Relaxed structures: Pm-3m TmTl(100) on I4/mmm Ba2PbO4(001)

5 cells of TmTl(100) on 4 of Ba2PbO4(001), with [02-1] along [010]; the film is strained by +4.0% and +4.0% in the plane and −6.7% along its normal. The learned potential PET-MAD placed the film on the substrate, for up to three pairs of terminations. DFT then relaxed up to 6 Å on each side of the interface, with the rest of the substrate held and the rest of the film rigid, and the same atoms of each slab alone.

The interface (24 Ba, 48 O, 12 Pb, 20 Tl and 20 Tm atoms), relaxed in r2SCAN+rVV10:
124
Lattice="8.6206 0 0 0 8.6206 0 0 0 48" pbc="T T F"
O 4.304 0.004 7.373
O 8.615 0.004 7.373
O 4.304 4.314 7.373
O 8.615 4.314 7.373
Ba 2.155 2.153 7.591
Ba 6.465 2.153 7.591
Ba 2.155 6.463 7.591
Ba 6.465 6.463 7.591
Pb 4.308 0.002 9.5
Pb 8.619 0.002 9.5
O 4.3 2.157 9.49
O 8.61 2.157 9.49
O 2.152 4.306 9.492
Pb 4.308 4.312 9.5
O 6.463 4.306 9.492
Pb 8.619 4.312 9.5
O 4.3 6.467 9.49
O 8.61 6.467 9.49
O 2.152 8.616 9.492
O 6.463 8.616 9.492
Ba 2.148 2.151 11.423
Ba 6.458 2.151 11.423
Ba 2.148 6.462 11.423
Ba 6.458 6.462 11.423
O 4.309 0.007 11.657
O 8.619 0.007 11.657
O 4.309 4.317 11.657
O 8.619 4.317 11.657
O 2.155 2.155 13.956
O 6.466 2.155 13.956
O 2.155 6.466 13.956
O 6.466 6.466 13.956
Ba 0 0 14.2
Ba 4.31 0 14.2
Ba 0 4.31 14.2
Ba 4.31 4.31 14.2
O 2.155 0 16.117
O 6.466 0 16.117
O 0 2.155 16.117
Pb 2.155 2.155 16.117
O 4.31 2.155 16.117
Pb 6.466 2.155 16.117
O 2.155 4.31 16.117
O 6.466 4.31 16.117
O 0 6.466 16.117
Pb 2.155 6.466 16.117
O 4.31 6.466 16.117
Pb 6.466 6.466 16.117
Ba 0 0 18.034
Ba 4.31 0 18.034
Ba 0 4.31 18.034
Ba 4.31 4.31 18.034
O 2.155 2.155 18.278
O 6.466 2.155 18.278
O 2.155 6.466 18.278
O 6.466 6.466 18.278
O 3.833 4.372 20.529
O 8.587 8.396 20.537
O 0.329 4.443 20.71
O 4.456 8.547 20.657
Ba 6.467 2.007 20.812
Ba 2.095 2.318 20.828
Ba 2.075 6.394 20.761
Ba 6.516 6.535 20.794
O 6.386 4.269 22.062
O 8.615 2.073 22.565
Pb 4.331 4.312 22.586
Pb 0.036 8.613 22.645
Pb 4.337 8.595 22.837
Pb 8.526 4.296 22.901
O 4.409 2.26 23.062
O 0.019 6.572 23.125
O 6.612 0.027 23.174
O 2.271 4.273 23.203
O 2.038 0.084 23.293
O 4.502 6.279 23.323
Ba 2.2 6.435 24.666
Ba 6.495 2.146 24.793
Ba 2.216 2.2 24.867
Ba 6.57 6.56 24.942
O 4.341 2.041 26.545
O 0.05 2.328 26.531
O 6.344 4.351 26.517
O 6.65 0.049 26.57
Tm 8.143 4.06 27.533
Tm 4.854 0.331 27.597
Tm 8.379 0.567 27.6
Tm 4.634 3.84 27.562
Tm 2.156 6.498 28.377
Tl 6.482 2.209 29.687
Tl 2.789 0.583 29.863
Tl 1.484 3.818 29.889
Tl 4.832 5.859 29.875
Tl 8.076 7.176 29.911
Tm 0.333 1.331 31.489
Tm 3.967 3.066 31.459
Tm 7.313 4.698 31.477
Tm 5.571 8.334 31.465
Tm 2.143 6.504 31.691
Tl 3 0.472 33.316
Tl 6.448 2.196 33.316
Tl 1.276 3.921 33.316
Tl 4.724 5.645 33.316
Tl 8.172 7.369 33.316
Tm 0.414 1.334 35.045
Tm 3.862 3.058 35.045
Tm 7.31 4.783 35.045
Tm 2.138 6.507 35.045
Tm 5.586 8.231 35.045
Tl 3.003 0.473 36.896
Tl 6.451 2.197 36.896
Tl 1.279 3.922 36.896
Tl 4.727 5.646 36.896
Tl 8.175 7.37 36.896
Tm 0.413 1.33 38.689
Tm 3.861 3.054 38.689
Tm 7.309 4.779 38.689
Tm 2.137 6.503 38.689
Tm 5.585 8.227 38.689
Tl 3.001 0.464 40.325
Tl 6.449 2.188 40.325
Tl 1.277 3.913 40.325
Tl 4.725 5.637 40.325
Tl 8.173 7.361 40.325

The strained slab of Pm-3m TmTl(100) alone (20 Tl and 20 Tm atoms), relaxed in r2SCAN+rVV10:
40
Lattice="8.6206 0 0 0 8.6206 0 0 0 25.6" pbc="T T F"
Tm 0.394 1.354 6.806
Tm 3.842 3.078 6.806
Tm 7.29 4.803 6.806
Tm 2.118 6.527 6.806
Tm 5.566 8.251 6.806
Tl 2.98 0.492 8.324
Tl 6.428 2.217 8.324
Tl 1.256 3.941 8.324
Tl 4.704 5.665 8.324
Tl 8.152 7.389 8.324
Tm 0.394 1.354 10.215
Tm 3.842 3.079 10.215
Tm 7.29 4.803 10.215
Tm 2.118 6.527 10.215
Tm 5.566 8.251 10.215
Tl 2.98 0.493 11.938
Tl 6.428 2.217 11.938
Tl 1.256 3.942 11.938
Tl 4.704 5.666 11.938
Tl 8.152 7.39 11.938
Tm 0.394 1.355 13.668
Tm 3.842 3.079 13.668
Tm 7.29 4.804 13.668
Tm 2.118 6.528 13.668
Tm 5.566 8.252 13.668
Tl 2.983 0.494 15.519
Tl 6.431 2.218 15.519
Tl 1.259 3.942 15.519
Tl 4.707 5.667 15.519
Tl 8.155 7.391 15.519
Tm 0.393 1.351 17.312
Tm 3.841 3.075 17.312
Tm 7.29 4.799 17.312
Tm 2.117 6.524 17.312
Tm 5.565 8.248 17.312
Tl 2.981 0.485 18.947
Tl 6.429 2.209 18.947
Tl 1.257 3.934 18.947
Tl 4.705 5.658 18.947
Tl 8.153 7.382 18.947
